Relaxed structures from a DFT study of interstitial H in amorphous In-Zn oxide (In:Zn = 5:1)

They can include metastable forms and reference structures, such as a clean host or a free molecule. Learned potentials proposed many of the starting structures, and made any amorphous part.

A periodic cell (HIn60O102Zn12, charge +1), relaxed in r2SCAN:
175
Lattice="13.3101 0 0 0 13.3101 0 0 0 13.3101" pbc="T T T"
O 4.325 7.16 0.048
O 5.021 4.452 0.134
O 12.49 5.555 0.06
O 11.083 9.208 0.126
O 12.094 12.636 0.123
In 2.608 8.746 0.256
In 12.779 10.479 0.363
O 6.681 0.314 0.474
In 5.633 2.178 0.525
In 9.86 2.466 0.526
O 2.934 12.653 0.521
O 3.532 2.266 0.708
H 5.65 4.979 0.662
In 8.152 5.137 0.73
Zn 11.213 6.976 0.748
O 8.033 8.78 0.831
O 0.374 1.948 0.895
In 5.784 8.538 0.889
O 9.675 11.932 0.907
In 13.256 3.959 1.093
In 3.336 5.543 1.205
O 7.765 3.121 1.3
O 1.188 10.011 1.402
In 2.097 0.974 1.517
O 4.048 9.516 1.657
In 9.574 10.062 1.739
O 9.583 6.16 1.826
O 11.227 3.461 1.939
O 6.729 6.122 1.912
In 8.063 13.005 1.858
O 2.451 7.328 2.014
O 9.876 1.023 2.129
In 2.991 11.284 2.077
In 11.384 12.807 2.078
O 11.856 10.784 2.356
O 7.771 11.117 2.645
O 5.426 1.94 2.677
O 1.026 4.739 2.733
O 12.041 6.792 2.663
In 8.115 7.595 2.748
O 1.276 12.509 2.713
O 4.177 4.96 2.986
O 6.12 8.563 3.013
In 0.778 6.831 3.134
In 7.502 2.752 3.339
In 10.759 5.067 3.262
O 9.735 8.765 3.285
O 2.154 1.921 3.467
In 0.349 10.454 3.457
O 4.515 11.906 3.457
O 7.552 0.699 3.714
In 3.994 3.062 3.727
In 3.775 8.363 3.655
O 12.159 0.45 3.772
In 10.892 2.134 3.781
In 6.028 5.669 3.826
O 2.389 10.055 3.882
In 6.307 10.523 3.967
In 5.424 0.321 4.083
O 9.291 3.546 4.14
In 0.884 3.449 4.391
In 11.297 8.013 4.404
O 13.297 8.557 4.379
In 0.834 0.138 4.501
O 12.156 3.787 4.524
O 6.214 3.767 4.627
O 7.707 6.751 4.66
O 2.178 6.908 4.746
O 4.865 6.927 4.999
O 9.698 11.764 5.004
O 10.76 6.05 5.132
O 4.733 9.656 5.231
O 13.122 11.582 5.251
O 4.604 1.733 5.441
In 3.354 11.202 5.412
O 6.374 12.288 5.406
O 10.119 1.155 5.51
O 2.723 3.799 5.451
O 2.498 13.038 5.648
In 8.301 13.283 5.622
Zn 6.336 7.989 5.766
O 7.252 9.717 5.844
In 11.372 12.689 5.787
O 0.573 1.851 5.857
In 3.525 5.655 6.064
O 10.094 8.472 6.086
Zn 9.283 2.99 6.169
In 1.46 8.151 6.227
Zn 11.881 4.831 6.289
In 9.027 6.548 6.337
In 2.66 1.704 6.362
In 9.195 10.332 6.409
In 5.945 2.887 6.645
O 7.727 1.786 6.671
O 1.939 10.145 6.712
Zn 13.223 10.478 6.974
O 8.306 4.655 7.102
O 10.935 3.348 7.213
O 5.096 4.69 7.202
O 12.967 8.324 7.237
In 6.226 11.037 7.173
Zn 12.404 1.946 7.37
O 2.874 7.06 7.398
O 7.242 7.294 7.434
O 11.292 10.762 7.485
O 4.333 11.829 7.539
O 8.16 12.001 7.465
O 11.96 0.091 7.638
O 13.297 5.09 7.569
O 10.658 6.493 8.07
In 10.958 8.665 8.061
O 3.181 1.431 8.262
In 6.543 5.552 8.476
O 9.046 9.513 8.481
In 2.537 10.993 8.536
Zn 7.776 1.372 8.625
O 5.837 1.785 8.658
In 9.784 4.58 8.666
In 13.022 6.758 8.762
In 4.609 0.069 8.996
O 0.2 2.17 8.985
O 0.434 10.883 8.986
Zn 13.026 3.949 9.192
In 7.337 8.433 9.226
O 6.543 10.38 9.242
In 11.954 12.04 9.231
In 3.461 7.522 9.319
O 3.741 9.577 9.411
O 8.667 2.849 9.622
In 8.534 11.366 9.558
O 5.634 7.217 9.745
O 1.361 7.714 9.669
In 1.855 1.375 9.846
O 8.309 5.635 9.812
O 8.515 0.154 9.902
O 12.007 8.444 9.947
O 2.758 12.572 9.922
O 11.151 3.759 10.014
Zn 4.97 2.773 10.184
O 5.796 4.5 10.191
O 13.129 5.426 10.509
In 10.246 1.871 10.62
In 0.595 9.335 10.638
O 10.594 10.955 10.575
O 5.511 12.576 10.713
O 11.56 0.232 10.764
O 3.185 2.703 10.756
O 3.239 6.112 10.861
In 4.933 10.504 10.9
O 8.531 8.604 11.014
In 7.601 3.905 11.132
Zn 8.6 6.7 11.43
In 10.601 8.845 11.409
In 5.152 6.066 11.633
In 7.194 0.2 11.716
In 1.323 6.182 11.706
O 1.352 0.708 11.755
O 6.347 2.233 11.761
In 11.347 4.863 11.781
O 0.276 10.988 11.82
O 8.218 11.543 11.759
O 3.117 10.236 12.049
In 2.155 12.078 11.977
O 10.415 6.786 12.118
In 10.219 12.363 12.176
O 7.14 5.819 12.338
O 5.938 9.377 12.292
O 9.274 0.998 12.379
O 11.537 2.664 12.431
O 0.968 8.089 12.442
Zn 7.784 9.801 12.438
In 12.812 1.043 12.456
Zn 2.794 3.113 12.506
O 9.288 4.106 12.507
O 1.884 4.71 13.201

A periodic cell (HIn60O102Zn12, charge +1), relaxed in HSE06:
175
Lattice="13.3101 0 0 0 13.3101 0 0 0 13.3101" pbc="T T T"
O 10.991 9.478 0.01
O 5.021 4.469 0.128
O 12.5 5.473 0.061
O 4.352 7.189 0.054
O 12.068 12.671 0.131
In 2.586 8.777 0.259
In 12.764 10.547 0.364
O 6.687 0.304 0.469
In 5.645 2.151 0.529
In 9.867 2.449 0.532
O 2.895 12.645 0.513
O 3.565 2.222 0.681
H 5.652 4.979 0.661
In 8.131 5.096 0.747
O 0.44 1.977 0.817
Zn 11.183 6.775 0.795
O 8.001 8.779 0.822
In 5.761 8.61 0.882
O 9.652 11.963 0.933
In 13.274 3.94 1.141
In 3.381 5.596 1.204
O 7.765 3.095 1.315
O 1.162 10.028 1.39
In 2.111 0.98 1.516
O 4.016 9.538 1.654
In 9.533 10.068 1.687
O 6.745 6.081 1.946
O 9.564 6.086 1.858
In 8.044 13.004 1.87
O 11.245 3.433 1.959
O 2.45 7.34 2.034
O 9.866 1.032 2.144
In 2.975 11.305 2.083
In 11.35 12.808 2.085
O 11.866 10.81 2.358
O 7.742 11.118 2.644
O 5.424 1.933 2.687
O 12.04 6.74 2.661
In 8.091 7.586 2.731
O 1.294 12.542 2.714
O 0.991 4.745 2.777
O 4.184 4.952 2.976
O 6.105 8.57 2.99
In 0.777 6.834 3.152
O 9.741 8.735 3.191
In 7.505 2.739 3.346
In 10.759 5.019 3.297
O 2.159 1.957 3.443
O 4.516 11.918 3.448
In 0.332 10.444 3.452
O 7.544 0.695 3.721
In 3.993 3.065 3.716
In 3.757 8.376 3.651
O 12.156 0.441 3.764
In 10.892 2.11 3.801
In 6.026 5.663 3.841
O 2.365 10.072 3.872
In 6.29 10.526 3.967
In 5.419 0.321 4.092
O 9.295 3.513 4.151
O 13.256 8.546 4.343
In 0.889 3.444 4.413
In 11.265 7.999 4.359
In 0.825 0.124 4.503
O 6.232 3.766 4.622
O 12.158 3.76 4.553
O 7.701 6.769 4.661
O 2.17 6.936 4.765
O 4.856 6.921 4.991
O 9.686 11.755 5.031
O 10.746 6.05 5.123
O 4.706 9.656 5.185
O 13.124 11.584 5.244
O 4.607 1.746 5.434
In 3.341 11.194 5.401
O 6.372 12.293 5.406
O 10.12 1.126 5.52
O 2.731 3.809 5.456
O 2.517 13.039 5.607
In 8.299 13.28 5.627
O 0.602 1.833 5.845
Zn 6.341 7.98 5.762
In 11.366 12.658 5.796
O 7.218 9.73 5.857
O 10.086 8.48 6.048
In 3.54 5.655 6.072
Zn 9.288 2.975 6.185
In 2.674 1.687 6.35
Zn 11.861 4.842 6.309
In 9.024 6.549 6.34
In 1.478 8.142 6.265
In 9.174 10.319 6.412
In 5.948 2.89 6.637
O 7.719 1.784 6.676
O 1.952 10.137 6.72
Zn 13.233 10.478 6.981
O 8.31 4.662 7.119
O 10.935 3.344 7.231
O 5.127 4.694 7.2
O 12.983 8.317 7.241
In 6.234 11.065 7.185
Zn 12.415 1.925 7.383
O 2.894 7.044 7.413
O 7.245 7.288 7.443
O 11.302 10.748 7.474
O 4.341 11.826 7.545
O 8.163 11.997 7.461
O 11.98 0.067 7.626
O 13.275 5.135 7.588
O 10.608 6.504 8.037
In 10.961 8.654 8.025
O 3.159 1.402 8.25
In 6.561 5.553 8.491
O 9.056 9.508 8.467
In 2.545 10.982 8.545
Zn 7.753 1.39 8.644
O 5.81 1.786 8.655
In 9.784 4.582 8.67
In 13.056 6.786 8.788
In 4.598 0.067 8.998
O 0.22 2.201 8.976
O 0.442 10.887 8.993
Zn 13.024 3.974 9.189
In 7.347 8.441 9.214
O 6.564 10.381 9.237
In 11.954 12.035 9.223
In 3.483 7.537 9.325
O 3.766 9.582 9.407
O 8.687 2.839 9.646
O 1.385 7.762 9.65
In 8.54 11.373 9.552
In 1.858 1.391 9.839
O 8.327 5.612 9.837
O 5.657 7.22 9.751
O 8.462 0.141 9.906
O 12 8.444 9.933
O 2.773 12.557 9.915
O 11.151 3.783 10.023
Zn 4.973 2.787 10.197
O 5.817 4.508 10.202
O 13.159 5.449 10.523
O 10.575 10.985 10.526
In 10.251 1.876 10.649
In 0.587 9.335 10.65
O 5.508 12.577 10.708
O 11.543 0.233 10.752
O 3.183 2.695 10.769
O 3.268 6.141 10.864
In 4.926 10.525 10.898
O 8.546 8.573 10.995
In 7.613 3.898 11.142
In 10.6 8.863 11.386
Zn 8.636 6.679 11.454
In 5.179 6.079 11.638
In 7.197 0.188 11.715
O 1.306 0.663 11.69
In 1.365 6.17 11.714
O 6.364 2.233 11.775
In 11.36 4.851 11.78
O 0.287 10.978 11.824
O 8.233 11.535 11.758
O 3.115 10.244 12.041
In 2.153 12.076 11.961
O 10.457 6.804 12.171
In 10.214 12.343 12.181
O 5.927 9.423 12.292
O 9.278 0.985 12.382
In 12.807 1.04 12.439
O 11.519 2.639 12.421
O 7.158 5.806 12.353
O 1 8.067 12.428
Zn 7.784 9.779 12.399
Zn 2.816 3.14 12.526
O 9.294 4.1 12.529
O 1.932 4.747 13.226

A periodic cell (HIn60O102Zn12, charge -1), relaxed in r2SCAN:
175
Lattice="13.3101 0 0 0 13.3101 0 0 0 13.3101" pbc="T T T"
O 12.493 5.49 0.077
O 12.131 12.663 0.118
In 2.619 8.726 0.236
In 12.812 10.556 0.349
O 6.655 0.294 0.482
In 5.643 2.207 0.513
In 9.841 2.525 0.536
O 2.909 12.624 0.5
O 3.55 2.188 0.733
Zn 11.107 6.697 0.839
O 0.318 1.879 0.946
In 7.817 5.107 0.865
In 5.824 8.46 0.852
O 8.08 8.88 0.856
O 9.684 12.044 0.933
In 13.288 3.912 1.112
O 7.715 3.001 1.21
In 3.517 5.553 1.156
O 1.204 9.992 1.378
In 2.094 0.966 1.503
O 4.086 9.534 1.571
In 9.609 10.154 1.741
O 6.519 6.549 1.773
O 9.44 6.088 1.86
In 8.086 13.114 1.872
O 11.225 3.483 1.972
O 2.553 7.307 2.149
In 3.031 11.285 2.061
In 11.409 12.858 2.065
O 9.912 1.082 2.154
O 11.888 10.826 2.354
O 5.44 1.941 2.696
O 12.018 6.721 2.679
O 7.859 11.23 2.704
O 1.309 12.468 2.727
O 1.015 4.671 2.751
In 8.107 7.686 2.75
H 7.479 4.725 2.905
O 4.225 4.877 2.945
O 6.136 8.757 3.044
In 0.809 6.746 3.164
O 9.801 8.773 3.233
In 10.68 5.034 3.316
In 7.454 2.86 3.366
In 0.384 10.435 3.44
O 2.128 1.88 3.494
In 3.943 8.468 3.545
O 4.526 11.913 3.487
O 12.179 0.446 3.787
O 7.589 0.79 3.751
In 10.914 2.13 3.826
In 3.994 3.019 3.768
In 6.037 5.65 3.763
O 2.452 10.021 3.857
In 6.394 10.611 4.01
In 5.474 0.332 4.079
O 9.313 3.499 4.225
O 0.027 8.53 4.323
In 11.325 7.994 4.398
In 0.852 0.145 4.487
In 0.898 3.485 4.464
O 12.157 3.793 4.578
O 6.07 3.745 4.744
O 7.64 6.842 4.654
O 4.776 6.926 4.881
O 1.795 6.459 5.003
O 9.714 11.782 5.025
O 10.723 6.056 5.161
O 13.138 11.548 5.236
O 4.792 9.677 5.298
In 3.362 11.178 5.419
O 6.42 12.32 5.429
O 4.583 1.624 5.486
O 2.763 3.709 5.496
In 8.34 0.013 5.643
O 10.176 1.145 5.575
Zn 6.246 8.033 5.745
O 2.426 12.966 5.728
In 11.411 12.667 5.805
O 0.565 1.843 5.882
O 7.291 9.731 5.86
In 3.525 5.609 6.058
O 10.101 8.479 6.07
Zn 9.293 3.003 6.214
Zn 11.882 4.848 6.316
In 8.973 6.603 6.316
In 1.474 8.055 6.257
In 2.645 1.643 6.39
In 9.219 10.349 6.427
O 7.739 1.817 6.699
In 5.881 2.849 6.683
O 1.958 10.075 6.693
Zn 13.248 10.439 6.95
O 8.321 4.721 7.127
O 12.949 8.32 7.201
In 6.242 11.024 7.186
O 10.937 3.365 7.258
O 5.067 4.685 7.258
O 3.049 7.131 7.348
Zn 12.414 1.956 7.392
O 7.189 7.325 7.422
O 11.305 10.77 7.46
O 4.351 11.824 7.537
O 8.176 12.01 7.487
O 12.01 0.092 7.649
O 13.297 5.088 7.607
O 10.711 6.516 8.108
In 10.97 8.678 8.055
O 3.191 1.433 8.291
In 6.552 5.56 8.478
O 9.056 9.492 8.487
In 2.553 10.96 8.515
Zn 7.787 1.396 8.64
O 5.844 1.747 8.655
In 9.791 4.629 8.691
In 12.998 6.767 8.78
In 4.608 0.048 9.014
O 0.222 2.191 9.012
O 0.453 10.873 8.952
Zn 13.015 3.961 9.224
In 11.993 12.048 9.231
In 3.495 7.512 9.319
In 7.352 8.404 9.264
O 6.575 10.368 9.253
O 3.79 9.572 9.39
O 1.383 7.77 9.546
O 8.673 2.886 9.629
In 8.556 11.381 9.557
O 5.642 7.189 9.778
O 8.541 0.182 9.908
In 1.886 1.421 9.89
O 8.345 5.708 9.851
O 12.023 8.469 9.95
O 2.774 12.546 9.906
O 11.146 3.768 10.035
Zn 5.029 2.735 10.207
O 5.856 4.46 10.154
O 13.117 5.456 10.535
O 10.586 11.001 10.495
In 10.226 1.857 10.626
In 0.634 9.32 10.629
O 5.538 12.563 10.72
O 11.572 0.244 10.768
O 3.255 2.667 10.809
O 3.198 6.057 10.795
In 4.951 10.491 10.901
O 8.546 8.595 11.042
In 7.638 3.933 11.171
In 10.608 8.886 11.393
In 5.102 5.928 11.647
Zn 8.628 6.701 11.55
In 7.223 0.199 11.739
O 1.322 0.659 11.726
O 6.401 2.215 11.738
In 11.322 4.863 11.802
In 1.336 6.123 11.756
O 0.288 10.987 11.775
O 8.253 11.557 11.756
In 2.164 12.063 11.944
O 3.102 10.209 12.003
O 10.466 6.857 12.217
In 10.258 12.328 12.194
O 5.971 9.4 12.3
O 9.3 0.999 12.398
In 12.811 1.073 12.441
O 11.53 2.684 12.444
O 7.12 5.822 12.35
O 0.987 8.06 12.41
Zn 7.815 9.831 12.457
Zn 3.122 3.325 12.552
O 9.276 4.194 12.572
O 4.816 4.365 13.164
O 1.889 4.733 13.271
O 4.237 7.209 13.261
O 10.969 9.651 13.272

A periodic cell (HIn60O102Zn12, charge -1), relaxed in HSE06:
175
Lattice="13.3101 0 0 0 13.3101 0 0 0 13.3101" pbc="T T T"
O 1.904 4.725 0.036
O 12.53 5.47 0.052
O 12.129 12.679 0.089
In 2.629 8.767 0.2
In 12.811 10.578 0.307
O 6.687 0.291 0.479
In 5.663 2.178 0.522
In 9.834 2.522 0.533
O 2.86 12.639 0.504
O 3.59 2.138 0.7
O 0.36 1.938 0.898
In 7.816 5.109 0.868
Zn 11.117 6.652 0.865
In 5.814 8.491 0.871
O 8.088 8.898 0.861
O 9.686 12.04 0.921
O 7.707 3.012 1.215
In 13.302 3.948 1.187
In 3.526 5.594 1.184
O 1.191 9.991 1.324
In 2.096 0.986 1.501
O 4.062 9.534 1.588
In 9.614 10.156 1.732
O 6.53 6.557 1.765
O 9.434 6.063 1.866
In 8.095 13.097 1.877
O 11.233 3.476 1.968
In 3.023 11.299 2.049
In 11.412 12.864 2.036
O 9.915 1.078 2.135
O 2.54 7.298 2.212
O 11.891 10.852 2.307
O 5.439 1.934 2.703
O 12.012 6.633 2.703
In 8.101 7.692 2.733
O 7.867 11.233 2.721
O 1.301 12.487 2.713
O 0.995 4.712 2.838
H 7.495 4.729 2.912
O 4.238 4.861 2.937
O 6.138 8.767 3.03
O 9.806 8.756 3.199
In 10.677 5.009 3.329
In 0.82 6.783 3.305
In 7.451 2.854 3.362
In 0.364 10.428 3.398
O 2.144 1.899 3.476
In 3.899 8.474 3.548
O 4.543 11.919 3.458
O 7.587 0.788 3.743
In 6.043 5.646 3.739
O 12.181 0.444 3.757
In 10.91 2.107 3.819
In 4.007 3.02 3.772
O 2.423 10.067 3.817
In 6.372 10.613 3.996
In 5.473 0.325 4.073
O 9.319 3.472 4.214
O 13.237 8.553 4.191
In 11.293 7.966 4.392
In 0.842 0.114 4.482
In 0.903 3.443 4.474
O 12.161 3.748 4.588
O 7.625 6.854 4.635
O 6.079 3.742 4.732
O 4.781 6.911 4.846
O 9.696 11.767 5.053
O 10.699 6.035 5.176
O 1.825 6.602 5.158
O 4.752 9.665 5.24
O 13.129 11.549 5.215
In 3.328 11.145 5.401
O 6.42 12.323 5.42
O 4.594 1.625 5.479
O 2.77 3.717 5.491
In 8.335 0.008 5.635
O 10.174 1.118 5.558
Zn 6.216 8.032 5.737
O 2.448 12.953 5.686
In 11.398 12.638 5.806
O 0.6 1.807 5.873
O 7.24 9.742 5.876
In 3.568 5.604 6.043
O 10.047 8.454 6.064
Zn 9.31 2.988 6.213
Zn 11.882 4.824 6.312
In 8.927 6.592 6.283
In 2.667 1.616 6.375
In 9.18 10.332 6.425
O 7.745 1.811 6.704
In 5.899 2.838 6.667
In 1.578 7.975 6.688
O 1.984 10.054 6.733
Zn 13.24 10.397 6.897
O 8.354 4.733 7.125
O 12.885 8.321 7.118
O 5.113 4.66 7.248
In 6.248 11.061 7.195
O 10.942 3.353 7.274
Zn 12.429 1.931 7.401
O 3.313 7.095 7.422
O 7.175 7.315 7.435
O 11.288 10.764 7.441
O 8.168 12.007 7.486
O 12.003 0.073 7.633
O 13.289 5.12 7.608
O 4.361 11.819 7.562
In 10.95 8.69 8.027
O 10.736 6.537 8.197
O 3.173 1.4 8.28
In 6.529 5.572 8.501
O 9.045 9.498 8.482
In 2.556 10.982 8.527
Zn 7.775 1.407 8.657
O 5.826 1.744 8.655
In 9.79 4.633 8.692
In 12.89 6.754 8.805
O 0.442 10.89 8.921
In 4.604 0.047 9.024
O 0.239 2.213 9.004
Zn 13.024 3.979 9.216
O 1.371 7.884 9.204
In 11.979 12.042 9.21
In 7.346 8.415 9.258
O 6.568 10.366 9.253
In 3.518 7.536 9.404
O 3.731 9.595 9.486
In 8.547 11.383 9.556
O 8.689 2.878 9.651
O 8.332 5.675 9.848
O 5.658 7.198 9.823
O 8.501 0.167 9.912
In 1.89 1.437 9.886
O 12.015 8.485 9.945
O 2.781 12.55 9.911
O 11.151 3.801 10.039
Zn 5.018 2.749 10.209
O 5.842 4.475 10.175
O 13.145 5.482 10.54
In 0.628 9.303 10.524
O 10.58 11.012 10.479
In 10.238 1.876 10.647
O 11.554 0.252 10.747
O 5.54 12.571 10.723
O 3.236 2.69 10.808
O 3.16 6.118 10.859
In 4.965 10.518 10.936
O 8.559 8.575 11.027
In 7.629 3.928 11.172
In 10.607 8.877 11.391
Zn 8.633 6.682 11.537
In 7.227 0.198 11.736
O 1.283 0.638 11.678
In 5.095 5.932 11.678
O 0.334 10.931 11.746
O 8.257 11.551 11.748
O 6.401 2.219 11.75
In 11.315 4.854 11.812
In 1.306 6.058 11.855
In 2.157 12.069 11.94
O 3.186 10.29 12.092
O 10.476 6.841 12.221
In 10.246 12.339 12.174
O 1.091 8.062 12.258
O 5.977 9.401 12.315
O 9.297 0.999 12.392
In 12.811 1.091 12.434
O 11.504 2.667 12.423
O 7.126 5.797 12.352
Zn 7.821 9.815 12.446
Zn 3.145 3.327 12.574
O 9.276 4.18 12.57
O 4.79 4.4 13.175
O 10.979 9.666 13.24
O 4.234 7.235 13.29

A periodic cell (HIn60O102Zn12, charge +1), relaxed in r2SCAN:
175
Lattice="13.3101 0 0 0 13.3101 0 0 0 13.3101" pbc="T T T"
O 1.879 4.664 0.004
O 12.563 5.539 0.014
O 11.025 9.227 0.109
O 12.064 12.626 0.132
In 2.442 8.803 0.276
O 4.91 6.967 0.405
In 12.714 10.482 0.373
O 6.653 0.338 0.464
In 5.621 2.238 0.511
In 9.894 2.441 0.512
O 2.879 12.595 0.513
In 8.167 5.058 0.71
Zn 11.217 6.958 0.729
O 3.509 2.202 0.841
O 8.006 8.794 0.833
O 0.273 1.883 0.949
In 5.774 8.837 0.9
O 9.65 11.945 0.915
In 13.307 3.933 1.109
In 3.512 5.484 1.172
O 7.773 3.081 1.286
H 5.97 6.327 1.332
O 1.106 10.011 1.438
In 2.027 0.938 1.493
O 3.94 9.525 1.627
In 9.558 10.073 1.735
O 9.517 6.151 1.83
In 8.03 13.005 1.837
O 11.237 3.48 1.912
O 2.446 7.257 1.858
O 6.717 6.005 1.977
O 9.871 1.032 2.134
In 2.955 11.308 2.127
In 11.366 12.815 2.089
O 11.811 10.784 2.375
O 12.027 6.797 2.599
O 7.702 11.102 2.602
O 5.46 1.961 2.696
In 8.081 7.615 2.737
O 1.235 12.497 2.726
O 0.963 4.736 2.803
O 4.212 4.928 3.034
O 6.08 8.583 3.005
In 0.791 6.832 3.071
In 10.753 5.062 3.242
In 7.515 2.716 3.327
O 9.708 8.766 3.271
O 2.067 1.901 3.479
In 0.313 10.45 3.481
O 4.507 11.909 3.473
O 7.554 0.663 3.708
In 3.907 3.005 3.656
In 3.783 8.359 3.659
O 12.144 0.439 3.792
In 10.889 2.135 3.783
O 2.376 10.054 3.889
In 6.025 5.601 3.974
In 6.313 10.537 4.01
In 5.425 0.329 4.087
O 9.289 3.542 4.12
O 13.291 8.523 4.346
In 0.833 3.449 4.445
In 11.282 8.009 4.369
In 0.821 0.146 4.513
O 12.109 3.781 4.548
O 7.687 6.76 4.637
O 6.31 3.719 4.684
O 2.227 6.968 4.686
O 4.859 6.925 5.044
O 9.69 11.749 5.003
O 10.738 6.06 5.09
O 4.725 9.647 5.234
O 13.11 11.571 5.267
O 4.57 1.744 5.42
In 3.35 11.203 5.429
O 6.362 12.292 5.424
O 10.105 1.151 5.504
O 2.695 3.797 5.451
In 8.302 13.271 5.624
O 2.485 13.038 5.653
Zn 6.301 8.015 5.803
In 11.361 12.69 5.782
O 0.55 1.842 5.894
O 7.248 9.723 5.862
In 3.503 5.638 6.089
O 10.089 8.472 6.057
Zn 9.26 2.985 6.157
In 1.487 8.142 6.221
Zn 11.826 4.871 6.31
In 9.005 6.541 6.327
In 2.645 1.706 6.374
In 9.207 10.323 6.428
In 5.939 2.863 6.647
O 7.723 1.758 6.673
O 1.933 10.134 6.711
Zn 13.212 10.456 6.984
O 8.269 4.636 7.084
O 10.919 3.343 7.205
O 5.086 4.676 7.187
O 12.977 8.295 7.212
In 6.229 11.047 7.202
Zn 12.386 1.942 7.391
O 7.212 7.284 7.432
O 2.833 7.002 7.461
O 11.286 10.728 7.495
O 4.323 11.828 7.527
O 8.173 11.988 7.47
O 11.924 0.087 7.642
O 13.278 5.109 7.567
O 10.569 6.457 7.971
In 10.959 8.597 8.035
O 3.148 1.429 8.28
In 6.52 5.539 8.48
O 9.052 9.471 8.491
In 2.529 10.961 8.544
Zn 7.775 1.342 8.619
O 5.832 1.768 8.64
In 9.761 4.562 8.644
In 13.168 6.781 8.772
In 4.584 0.072 8.985
O 0.19 2.174 9.007
O 0.426 10.882 8.989
Zn 13.022 3.961 9.183
In 7.321 8.411 9.231
O 6.568 10.376 9.249
In 11.943 12.026 9.223
O 3.828 9.583 9.338
In 3.489 7.53 9.415
O 8.682 2.826 9.6
O 1.42 7.846 9.619
In 8.553 11.349 9.555
O 8.305 5.619 9.803
O 5.629 7.177 9.784
O 8.526 0.137 9.897
In 1.853 1.406 9.892
O 12.008 8.392 9.922
O 2.771 12.533 9.933
O 11.156 3.776 9.992
Zn 4.987 2.735 10.196
O 5.785 4.477 10.174
O 13.189 5.443 10.5
In 10.261 1.863 10.607
O 10.598 10.927 10.574
In 0.566 9.349 10.659
O 5.515 12.594 10.69
O 11.555 0.21 10.757
O 3.21 2.682 10.8
In 4.905 10.55 10.855
O 8.524 8.562 11.022
In 7.613 3.874 11.108
O 3.217 6.425 11.216
Zn 8.621 6.659 11.427
In 10.604 8.825 11.385
In 7.199 0.194 11.713
O 6.378 2.208 11.729
O 1.327 0.655 11.75
In 11.362 4.838 11.77
In 5.169 5.924 11.756
O 0.228 10.991 11.838
O 8.235 11.542 11.754
In 1.212 6.137 11.928
O 3.028 10.147 11.977
In 2.124 12.041 11.964
O 10.439 6.768 12.131
In 10.217 12.352 12.172
O 7.199 5.728 12.334
O 5.928 9.554 12.3
O 9.286 0.987 12.371
O 11.553 2.65 12.391
Zn 7.813 9.79 12.401
In 12.803 1.02 12.452
O 9.33 4.067 12.486
O 0.813 8.108 12.474
Zn 3.082 3.242 12.572
O 4.779 4.275 13.165
